Relaxed structures from a DFT study of Cu on Hf's site in HfSiO4 (I41/amd)

They can include metastable forms and reference structures, such as a clean host or a free molecule. Learned potentials proposed many of the starting structures, and made any amorphous part.

A periodic cell (CuHf29O120Si30, charge -3), relaxed in DD-r2SCAN (26.9% exact exchange):
180
Lattice="9.8282 3.2761 8.9057 3.2761 -9.8282 -8.9057 -3.2761 9.8282 -8.9057" pbc="T T T"
O 0.001 1.22 -15.934
Si -0.003 0.03 -14.853
O 1.196 -3.27 -14.427
O 1.205 0.018 -13.785
Hf 3.275 -0.013 -13.355
Si -0.004 3.26 -13.36
O 3.276 -2.068 -12.994
O 3.294 2.067 -12.931
O 0.001 2.065 -12.269
O -0.007 4.472 -12.289
Si 3.276 -3.276 -11.887
Hf 0.005 -0.009 -11.876
Si 3.277 3.28 -11.872
O 2.072 -0.002 -11.473
O 4.481 -0.007 -11.47
O -2.069 6.554 -11.439
O 1.953 -3.274 -11.033
O 2.064 3.301 -10.814
O 4.49 3.306 -10.812
Si 3.275 -6.553 -10.38
Si 3.276 0.001 -10.38
Hf -0.005 3.274 -10.398
Hf 6.552 3.276 -10.392
O 6.572 -1.189 -9.989
O 0.002 1.214 -9.963
O 6.544 1.216 -9.97
O -0.005 5.343 -9.97
O 3.274 -7.828 -9.389
O 3.277 1.276 -9.389
O 3.278 -5.424 -9.275
O 3.273 -1.128 -9.275
O 3.28 5.344 -9.312
Hf 3.277 -9.818 -8.9
Cu 3.276 -3.276 -8.906
Si 6.551 0.002 -8.907
Hf 3.274 3.265 -8.9
Si -0.001 6.552 -8.905
O 1.128 -3.279 -8.536
O 5.423 -3.273 -8.536
O 1.203 3.278 -8.492
O 5.347 3.279 -8.488
O 7.756 3.273 -8.488
O 5.363 -6.573 -7.822
O 1.188 0.021 -7.822
O 5.363 0.021 -7.823
O 7.766 -0.003 -7.847
O 1.209 6.547 -7.84
O -1.21 6.557 -7.84
Hf 3.275 -6.469 -7.457
Hf 3.276 -0.084 -7.457
Si 6.553 -3.276 -7.43
Si -0.005 3.271 -7.427
Si 6.552 3.276 -7.419
Hf 3.278 6.547 -7.412
O 3.274 2.056 -7.029
O 9.825 2.077 -6.994
O 3.279 4.475 -6.994
O 3.274 -4.599 -6.777
O 3.278 -1.953 -6.777
O -0.016 2.07 -6.354
O 6.569 2.071 -6.351
O -0.003 4.483 -6.372
O 6.534 4.481 -6.351
O 0.002 8.621 -6.372
O 6.545 -4.481 -6.34
O 6.55 -2.072 -6.338
Hf 6.537 -6.549 -5.933
Si 3.276 -3.276 -5.923
Hf 0.014 -0.004 -5.933
Hf 6.543 -0.006 -5.935
Si 3.278 3.246 -5.947
Hf -0.001 6.552 -5.926
Hf 6.56 6.557 -5.935
O 4.502 -6.615 -5.484
O 8.617 -0.001 -5.541
O 2.049 0.063 -5.484
O 4.51 0.064 -5.482
O 2.079 6.546 -5.521
O 8.593 6.488 -5.482
O 4.486 6.553 -5.541
O 8.619 -3.295 -4.879
O 4.487 3.239 -4.879
O 2.07 3.258 -4.88
O 8.616 3.313 -4.879
O 2.068 9.828 -4.869
O 2.067 -3.276 -4.817
O 4.484 -3.276 -4.817
Hf 6.538 -3.276 -4.456
Si 3.279 0.015 -4.455
Si 9.812 0.003 -4.45
Hf 6.552 3.276 -4.452
Si 3.291 6.548 -4.45
Hf 0 3.289 -4.449
O -0.001 5.344 -4.088
O 6.551 -5.345 -4.036
O 6.569 -1.206 -4.025
O -0.019 1.208 -4.026
O 6.588 1.211 -4.026
O 6.515 5.341 -4.026
O 6.534 7.758 -4.025
O 9.837 -5.344 -3.386
O 3.282 -1.197 -3.384
O 9.765 -1.227 -3.421
O 3.274 1.211 -3.364
O 9.764 1.234 -3.423
O 3.34 5.318 -3.423
O 3.338 7.779 -3.421
Hf 3.276 -3.276 -2.979
Hf 9.831 -3.261 -2.972
Si 6.582 0.002 -2.958
Hf 3.27 3.285 -2.97
Si 6.521 6.549 -2.958
Hf 3.272 9.813 -2.972
O 7.758 -3.292 -2.551
O 11.899 -3.269 -2.564
O 1.203 3.278 -2.567
O 5.347 3.258 -2.554
O 7.757 3.294 -2.554
O 5.346 9.844 -2.551
O 5.344 -3.279 -2.533
O 1.322 6.55 -2.127
O 1.211 -0.025 -1.908
O 5.353 0.003 -1.91
O 7.772 -0.001 -1.876
O 7.751 6.549 -1.91
O 5.332 6.553 -1.876
Si 6.557 -3.281 -1.478
Hf 3.28 0.002 -1.492
Si 6.552 3.276 -1.486
Si 6.547 9.833 -1.478
Hf 9.911 0 -1.447
Hf 3.192 6.551 -1.447
O 9.836 -4.492 -1.064
O 3.28 -2.067 -1.064
O 9.807 -2.088 -1.083
O 3.273 2.061 -1.057
O 9.806 2.088 -1.081
O 3.297 4.464 -1.081
O 6.55 -2.072 -0.413
O 6.548 2.071 -0.417
O 6.555 4.48 -0.417
O 6.553 8.624 -0.413
O 6.548 11.036 -0.407
Si 9.828 -3.278 -0.002
Hf 6.562 -0.002 -0.005
Si 3.277 3.276 0.003
Si 9.826 3.276 0.003
Hf 6.541 6.554 -0.005
O 2.072 -0.002 0.414
O 4.483 0.004 0.407
O 8.62 6.548 0.407
O 8.552 0.002 0.484
O 4.552 6.55 0.484
O 8.613 -3.274 1.058
O 11.016 -3.297 1.082
O 4.491 3.284 1.065
O 8.612 3.268 1.065
Si 3.28 0.005 1.479
Si 9.827 0 1.475
Hf 6.552 3.276 1.487
Hf 6.549 9.833 1.493
O 6.527 -1.212 1.909
O 6.522 1.214 1.907
O 6.582 5.338 1.907
O 6.576 7.764 1.909
O 9.83 -1.204 2.568
O 3.291 1.206 2.552
O 9.835 1.205 2.565
Si 6.548 0.002 2.967
Si 6.555 6.55 2.967
O 5.344 3.285 3.387
O 7.759 3.267 3.387
O 7.76 0.019 4.027
O 7.759 6.552 4.037
Hf 9.841 -0.001 4.45
Si 6.552 3.276 4.453
O 9.828 2.068 4.87
O 6.543 2.068 5.519
Si 9.826 3.272 5.939
O 8.614 3.246 6.999

A periodic cell (CuHf29O120Si30, charge -1, net moment 2 μB), relaxed in r2SCAN:
180
Lattice="9.8719 3.2906 8.956 3.2906 -9.8719 -8.956 -3.2906 9.8719 -8.956" pbc="T T T"
O 0 1.232 -16.02
Si 0 0.026 -14.936
O 1.214 -3.287 -14.518
O 1.217 0.016 -13.859
Hf 3.294 0.009 -13.445
Si -0.001 3.275 -13.43
O 3.291 -2.074 -13.068
O 3.305 2.068 -13.011
O -0.001 4.491 -12.353
O -0.001 2.068 -12.339
Si 3.29 -3.291 -12.015
Hf 0.003 -0.004 -11.941
Si 3.293 3.283 -11.938
O 2.081 -0.042 -11.536
O 4.505 -0.042 -11.536
O -2.078 6.588 -11.509
O 2.069 -3.291 -10.95
O 4.511 -3.291 -10.95
O 2.077 3.275 -10.863
O 4.506 3.279 -10.861
Hf -0.007 3.285 -10.453
Si 3.287 -6.506 -10.448
Si 3.293 -0.075 -10.448
Hf 6.581 3.291 -10.446
O 6.591 -1.205 -10.039
O 0.003 1.211 -10.028
O 6.576 1.218 -10.032
O -0.003 5.361 -10.033
O 3.289 -7.739 -9.391
O 3.289 -5.292 -9.366
O 3.291 -1.29 -9.366
O 3.291 1.158 -9.391
O 3.295 5.346 -9.367
Cu 3.29 -3.291 -9.339
Hf 3.292 -9.826 -8.954
Si 0.001 -0.005 -8.953
Si 6.577 0.002 -8.955
Hf 3.288 3.245 -8.954
Si -0.001 6.581 -8.969
O 1.252 -3.292 -8.603
O 5.328 -3.289 -8.603
O 1.207 3.276 -8.546
O 5.367 3.283 -8.538
O 7.794 3.298 -8.538
O 5.372 -6.578 -7.873
O 1.208 -0.003 -7.873
O 5.37 0.002 -7.874
O 7.794 0.004 -7.88
O -1.216 6.584 -7.891
O 1.215 6.578 -7.891
Hf 3.29 -6.498 -7.457
Si 6.496 -3.288 -7.482
Hf 3.29 -0.084 -7.457
Si -0.01 3.28 -7.473
Si 6.581 3.291 -7.46
Hf 3.298 6.564 -7.465
O 3.29 2.058 -7.064
O 9.874 2.092 -7.047
O 3.288 4.489 -7.047
O 3.29 -4.594 -6.869
O 3.29 -1.988 -6.869
O 6.538 -4.5 -6.39
O 6.537 -2.078 -6.39
O -0.014 2.071 -6.391
O 6.59 2.077 -6.384
O -0.004 4.501 -6.408
O 6.572 4.504 -6.384
O 0.003 8.662 -6.408
Hf 6.57 -6.573 -5.972
Si 3.29 -3.291 -5.963
Hf 0.01 -0.009 -5.972
Hf 6.571 -0.004 -5.969
Si 3.289 3.264 -5.98
Hf -0.001 6.581 -6.009
Hf 6.591 6.585 -5.969
O 8.657 0.002 -5.557
O 2.076 6.577 -5.562
O 4.505 6.579 -5.557
O 4.519 -6.636 -5.526
O 2.061 0.055 -5.526
O 4.52 0.054 -5.525
O 8.641 6.527 -5.525
O 8.646 -3.288 -4.899
O 2.072 3.275 -4.903
O 4.501 3.277 -4.897
O 8.66 3.304 -4.897
O 2.083 9.872 -4.903
O 2.078 -3.291 -4.849
O 4.502 -3.29 -4.849
Hf 6.559 -3.292 -4.479
Si 3.29 0.016 -4.474
Si 9.872 0.001 -4.481
Hf -0.004 3.281 -4.489
Hf 6.581 3.291 -4.477
Si 3.29 6.58 -4.481
O 6.585 -5.373 -4.057
O 6.594 -1.215 -4.056
O -0.016 1.223 -4.055
O -0.002 5.364 -4.112
O 6.567 7.796 -4.056
O 6.604 1.217 -4.05
O 6.558 5.364 -4.05
O 9.871 -5.367 -3.404
O 3.291 -1.201 -3.397
O 9.875 -1.215 -3.407
O 3.29 1.222 -3.383
O 9.876 1.215 -3.406
O 3.286 5.366 -3.406
O 3.287 7.796 -3.407
Hf 3.29 -3.291 -2.996
Hf 9.868 -3.288 -2.988
Si -0.003 0.008 -2.982
Si 6.595 -0.001 -2.979
Hf 3.286 3.294 -2.985
Si 6.567 6.582 -2.979
Hf 3.293 9.869 -2.988
O 5.368 -3.298 -2.553
O 7.797 -3.302 -2.566
O 11.947 -3.249 -2.58
O 1.209 3.332 -2.58
O 5.366 3.286 -2.568
O 7.795 3.295 -2.568
O 5.365 9.883 -2.566
O 1.212 0.016 -1.907
O 5.378 -0.002 -1.906
O 7.805 -0.006 -1.894
O 5.357 6.587 -1.894
O 7.783 6.583 -1.906
Si 6.587 -3.308 -1.485
Hf 3.297 0.005 -1.497
Hf 9.882 -0.002 -1.463
Si 6.581 3.291 -1.492
Hf 3.279 6.583 -1.463
Si 6.575 9.889 -1.485
O 9.876 -4.508 -1.076
O 3.292 -2.071 -1.077
O 9.861 -2.086 -1.083
O 3.287 2.079 -1.072
O 9.861 2.08 -1.082
O 3.3 4.501 -1.082
O 6.591 -2.089 -0.411
O 6.587 2.075 -0.416
O 6.575 4.507 -0.416
O 6.57 8.67 -0.411
O 6.576 11.107 -0.411
Si 9.875 -3.293 0.001
Hf 6.603 -0.007 0.006
Si 3.289 3.295 0.003
Hf 6.558 6.588 0.006
O 2.083 0.014 0.41
O 4.518 0.006 0.411
O 8.69 -0.003 0.433
O 4.471 6.584 0.433
O 8.644 6.575 0.411
O 8.658 -3.295 1.076
O 11.082 -3.293 1.082
O 4.508 3.295 1.075
O 8.654 3.287 1.075
Si 3.3 0.011 1.483
Si 9.956 -0.003 1.474
Hf 6.581 3.291 1.493
Hf 6.573 9.889 1.491
O 6.588 -1.22 1.906
O 6.591 1.211 1.906
O 6.571 5.37 1.906
O 6.573 7.801 1.906
O 9.915 -1.213 2.566
O 3.304 1.219 2.565
O 9.914 1.209 2.566
Si 6.594 -0.005 2.982
Si 6.568 6.586 2.982
O 5.366 3.292 3.4
O 7.796 3.289 3.4
O 7.806 -0.003 4.057
O 7.788 6.581 4.053
Hf 9.893 0.001 4.477
Si 6.581 3.291 4.476
O 9.867 2.082 4.899
O 6.581 2.076 5.552
O 8.655 3.302 7.051

A periodic cell (CuHf29O120Si30, charge -2, net moment 1 μB), relaxed in r2SCAN:
180
Lattice="9.8719 3.2906 8.956 3.2906 -9.8719 -8.956 -3.2906 9.8719 -8.956" pbc="T T T"
O 0.004 1.233 -16.021
Si 0.001 0.029 -14.935
O 1.203 -3.285 -14.517
O 1.216 0.018 -13.856
Hf 3.293 -0.015 -13.434
Si -0.002 3.274 -13.428
O 3.291 -2.078 -13.078
O 3.305 2.061 -13.005
O -0.003 4.492 -12.351
O 0 2.068 -12.336
Si 3.29 -3.291 -11.978
Hf 0.005 -0.011 -11.94
Si 3.29 3.278 -11.937
O 2.081 -0.051 -11.524
O 4.503 -0.051 -11.524
O -2.079 6.589 -11.504
O 1.998 -3.291 -11.047
O 4.583 -3.291 -11.047
O 2.074 3.279 -10.863
O 4.506 3.284 -10.861
Hf -0.012 3.284 -10.451
Si 3.289 -6.495 -10.428
Si 3.292 -0.087 -10.428
Hf 6.581 3.29 -10.447
O 6.594 -1.202 -10.044
O 0.001 1.214 -10.024
O 6.574 1.22 -10.029
O -0.004 5.363 -10.028
O 3.289 -7.758 -9.398
O 3.291 1.177 -9.398
O 3.295 5.345 -9.366
O 3.29 -5.313 -9.322
O 3.29 -1.269 -9.322
Cu 3.29 -3.291 -9.068
Hf 3.295 -9.826 -8.954
Si 6.577 0 -8.957
Hf 3.285 3.245 -8.954
Si -0.001 6.581 -8.958
O 1.228 -3.291 -8.596
O 5.352 -3.291 -8.596
O 1.205 3.277 -8.544
O 5.367 3.283 -8.538
O 7.795 3.298 -8.538
O 5.377 -6.585 -7.868
O 1.203 0.004 -7.868
O 5.374 0.007 -7.871
O 7.796 0.001 -7.886
O -1.218 6.586 -7.886
O 1.217 6.576 -7.886
Hf 3.291 -6.5 -7.467
Si 6.517 -3.292 -7.484
Hf 3.289 -0.081 -7.467
Si -0.014 3.281 -7.472
Si 6.581 3.29 -7.461
Hf 3.295 6.566 -7.461
O 3.286 2.058 -7.065
O 9.873 2.094 -7.045
O 3.288 4.487 -7.045
O 3.29 -4.594 -6.852
O 3.29 -1.987 -6.852
O 6.543 -4.503 -6.385
O 6.544 -2.082 -6.385
O -0.018 2.074 -6.389
O 6.593 2.076 -6.386
O -0.006 4.502 -6.409
O 6.568 4.504 -6.386
O 0.005 8.66 -6.409
Hf 6.57 -6.579 -5.967
Hf 0.01 -0.003 -5.967
Hf 6.571 -0.007 -5.971
Si 3.289 3.262 -5.979
Hf -0.001 6.581 -5.978
Hf 6.59 6.588 -5.971
Si 3.29 -3.291 -5.946
O 8.651 0.001 -5.573
O 2.087 6.576 -5.561
O 4.51 6.58 -5.573
O 4.52 -6.637 -5.521
O 2.06 0.055 -5.521
O 4.521 0.054 -5.521
O 8.64 6.527 -5.521
O 8.646 -3.303 -4.904
O 2.074 3.273 -4.9
O 4.505 3.262 -4.902
O 8.656 3.319 -4.902
O 2.082 9.873 -4.898
O 2.077 -3.291 -4.838
O 4.503 -3.291 -4.838
Hf 6.564 -3.295 -4.479
Si 3.291 0.016 -4.472
Si 9.857 0.002 -4.483
Hf -0.004 3.305 -4.478
Hf 6.581 3.29 -4.478
Si 3.304 6.579 -4.483
O 6.582 -5.377 -4.055
O 6.597 -1.217 -4.055
O 6.609 1.216 -4.052
O -0.001 5.368 -4.122
O 6.552 5.365 -4.052
O 6.565 7.798 -4.055
O -0.015 1.229 -4.049
O 9.874 -5.366 -3.401
O 3.292 -1.202 -3.395
O 9.823 -1.228 -3.432
O 3.29 1.222 -3.38
O 9.823 1.23 -3.431
O 3.338 5.351 -3.431
O 3.338 7.809 -3.432
Hf 3.29 -3.291 -2.986
Hf 9.872 -3.279 -2.988
Si -0.001 0.013 -2.98
Si 6.606 -0.002 -2.977
Hf 3.285 3.301 -2.984
Si 6.555 6.583 -2.977
Hf 3.289 9.86 -2.988
O 7.796 -3.31 -2.567
O 11.949 -3.24 -2.568
O 1.209 3.341 -2.568
O 5.367 3.279 -2.57
O 7.794 3.302 -2.57
O 5.365 9.891 -2.567
O 5.368 -3.299 -2.548
O 1.215 0.011 -1.907
O 5.38 -0.002 -1.912
O 7.809 -0.006 -1.891
O 5.352 6.587 -1.891
O 7.782 6.583 -1.912
Si 6.588 -3.31 -1.484
Hf 3.302 0.006 -1.495
Hf 9.937 -0.001 -1.479
Si 6.581 3.29 -1.493
Hf 3.224 6.582 -1.479
Si 6.573 9.891 -1.484
O 9.878 -4.511 -1.073
O 3.293 -2.072 -1.072
O 9.858 -2.089 -1.088
O 3.289 2.077 -1.068
O 9.856 2.084 -1.085
O 3.305 4.497 -1.085
O 6.59 -2.091 -0.411
O 6.585 2.076 -0.417
O 6.576 4.505 -0.417
O 6.572 8.672 -0.411
O 6.575 11.108 -0.41
Si 9.875 -3.291 -0.001
Hf 6.614 -0.007 -0.001
Si 3.291 3.296 0.003
Si 9.87 3.285 0.003
Hf 6.547 6.588 -0.001
O 2.085 0.013 0.412
O 4.518 0.006 0.409
O 8.664 0 0.449
O 4.497 6.581 0.449
O 8.643 6.575 0.409
O 8.656 -3.292 1.07
O 11.078 -3.297 1.085
O 4.51 3.297 1.076
O 8.651 3.284 1.076
Si 3.303 0.01 1.484
Si 9.935 0.001 1.472
Hf 6.581 3.291 1.493
Hf 6.575 9.887 1.495
O 6.581 -1.219 1.91
O 6.579 1.215 1.909
O 6.583 5.366 1.909
O 6.58 7.8 1.91
O 9.908 -1.209 2.571
O 3.307 1.217 2.567
O 9.909 1.212 2.571
Si 6.589 -0.001 2.982
Si 6.572 6.582 2.982
O 5.366 3.294 3.404
O 7.796 3.287 3.404
O 7.806 0.012 4.052
O 7.789 6.58 4.058
Hf 9.887 0.004 4.477
Si 6.581 3.29 4.479
O 9.87 2.086 4.901
O 6.578 2.075 5.555
O 8.656 3.297 7.051

A periodic cell (CuHf29O120Si30, charge -3), relaxed in r2SCAN:
180
Lattice="9.8719 3.2906 8.956 3.2906 -9.8719 -8.956 -3.2906 9.8719 -8.956" pbc="T T T"
O 0.001 1.227 -16.027
Si -0.003 0.031 -14.937
O 1.204 -3.285 -14.51
O 1.213 0.018 -13.861
Hf 3.29 -0.014 -13.43
Si -0.004 3.274 -13.435
O 3.29 -2.075 -13.067
O 3.309 2.073 -13.005
O -0.006 4.495 -12.357
O 0.001 2.072 -12.336
Si 3.29 -3.291 -11.953
Hf 0.005 -0.009 -11.943
Si 3.292 3.293 -11.939
O 2.079 -0.009 -11.537
O 4.503 -0.014 -11.535
O -2.076 6.584 -11.506
O 1.959 -3.289 -11.092
O 2.071 3.314 -10.873
O 4.511 3.319 -10.871
Hf -0.006 3.288 -10.456
Hf 6.581 3.291 -10.451
Si 3.29 -6.574 -10.436
Si 3.291 -0.008 -10.436
O 6.601 -1.196 -10.047
O 0.003 1.222 -10.021
O 6.572 1.223 -10.029
O -0.005 5.365 -10.028
O 3.288 -7.859 -9.439
O 3.292 1.278 -9.439
O 3.294 5.365 -9.364
O 3.293 -5.433 -9.322
O 3.287 -1.149 -9.322
Hf 3.292 -9.859 -8.951
Cu 3.29 -3.291 -8.956
Si 6.58 0.002 -8.958
Hf 3.288 3.277 -8.951
Si -0.001 6.581 -8.956
O 1.148 -3.293 -8.589
O 5.432 -3.288 -8.589
O 1.21 3.292 -8.542
O 5.369 3.293 -8.538
O 7.793 3.288 -8.538
O 5.384 -6.602 -7.864
O 1.196 0.02 -7.864
O 5.384 0.02 -7.866
O 7.802 -0.003 -7.89
O -1.217 6.586 -7.883
O 1.216 6.576 -7.883
Hf 3.29 -6.498 -7.499
Si 6.573 -3.291 -7.476
Hf 3.291 -0.084 -7.499
Si -0.006 3.285 -7.469
Si 6.581 3.29 -7.461
Hf 3.293 6.576 -7.455
O 3.289 2.063 -7.071
O 9.869 2.084 -7.035
O 3.293 4.497 -7.035
O 3.288 -4.622 -6.819
O 3.292 -1.96 -6.819
O 6.567 -4.503 -6.377
O 6.572 -2.08 -6.374
O -0.017 2.077 -6.387
O 6.599 2.078 -6.385
O -0.003 4.505 -6.405
O 6.563 4.503 -6.385
O 0.002 8.657 -6.405
Hf 6.566 -6.578 -5.966
Si 3.29 -3.291 -5.958
Hf 0.015 -0.004 -5.966
Hf 6.572 -0.006 -5.969
Si 3.292 3.26 -5.981
Hf 0 6.581 -5.96
Hf 6.59 6.587 -5.969
O 8.653 -0.002 -5.575
O 2.086 6.575 -5.554
O 4.508 6.583 -5.575
O 4.525 -6.646 -5.516
O 2.055 0.064 -5.516
O 4.532 0.065 -5.514
O 8.629 6.515 -5.514
O 8.654 -3.31 -4.906
O 2.077 3.272 -4.905
O 4.509 3.253 -4.905
O 8.653 3.328 -4.905
O 2.076 9.872 -4.894
O 2.075 -3.29 -4.844
O 4.506 -3.291 -4.844
Hf 6.566 -3.291 -4.482
Si 3.294 0.016 -4.479
Si 9.855 0.003 -4.476
Hf -0.001 3.305 -4.474
Hf 6.581 3.291 -4.478
Si 3.306 6.578 -4.476
O 6.581 -5.367 -4.061
O 6.599 -1.214 -4.051
O 6.618 1.219 -4.051
O -0.001 5.366 -4.111
O 6.543 5.362 -4.051
O 6.563 7.795 -4.051
O -0.02 1.218 -4.049
O 9.88 -5.366 -3.404
O 3.296 -1.204 -3.401
O 9.807 -1.235 -3.439
O 3.289 1.218 -3.38
O 9.806 1.242 -3.441
O 3.356 5.339 -3.441
O 3.355 7.816 -3.439
Hf 3.29 -3.291 -2.995
Hf 9.875 -3.276 -2.989
Si 6.611 0.002 -2.974
Hf 3.284 3.3 -2.987
Si 6.55 6.579 -2.974
Hf 3.287 9.857 -2.989
O 5.366 -3.294 -2.55
O 7.794 -3.307 -2.568
O 11.95 -3.277 -2.579
O 1.21 3.299 -2.581
O 5.368 3.272 -2.57
O 7.793 3.309 -2.57
O 5.368 9.888 -2.568
O 1.331 6.579 -2.136
O 1.219 -0.023 -1.917
O 5.374 0.003 -1.92
O 7.808 -0.002 -1.885
O 5.353 6.583 -1.885
O 7.787 6.579 -1.92
Si 6.586 -3.297 -1.487
Hf 3.296 0.002 -1.5
Hf 9.955 0 -1.457
Si 6.581 3.29 -1.494
Hf 3.207 6.581 -1.457
Si 6.576 9.878 -1.487
O 9.88 -4.514 -1.072
O 3.295 -2.074 -1.072
O 9.851 -2.095 -1.091
O 3.287 2.069 -1.065
O 9.851 2.094 -1.089
O 3.311 4.487 -1.089
O 6.58 -2.08 -0.414
O 6.578 2.078 -0.417
O 6.583 4.503 -0.417
O 6.582 8.661 -0.414
O 6.577 11.088 -0.407
Si 9.872 -3.293 -0.002
Hf 6.594 -0.002 -0.005
Si 3.292 3.291 0.003
Si 9.87 3.29 0.003
Hf 6.567 6.583 -0.005
O 2.08 -0.001 0.415
O 4.506 0.004 0.408
O 8.655 6.577 0.408
O 8.594 0.002 0.483
O 4.568 6.579 0.483
O 8.65 -3.288 1.066
O 11.068 -3.311 1.09
O 4.513 3.299 1.073
O 8.648 3.282 1.073
Si 3.296 0.005 1.487
Si 9.879 0 1.48
Hf 6.581 3.291 1.496
Hf 6.578 9.877 1.501
O 6.557 -1.219 1.918
O 6.552 1.221 1.916
O 6.609 5.36 1.916
O 6.604 7.8 1.918
O 9.88 -1.211 2.582
O 3.307 1.213 2.569
O 9.885 1.212 2.579
Si 6.578 0.002 2.984
Si 6.583 6.579 2.984
O 5.365 3.3 3.404
O 7.796 3.281 3.404
O 7.799 0.019 4.05
O 7.795 6.581 4.062
Hf 9.886 0 4.474
Si 6.581 3.29 4.478
O 9.872 2.076 4.895
O 6.572 2.075 5.552
Si 9.87 3.288 5.973
O 8.65 3.262 7.041
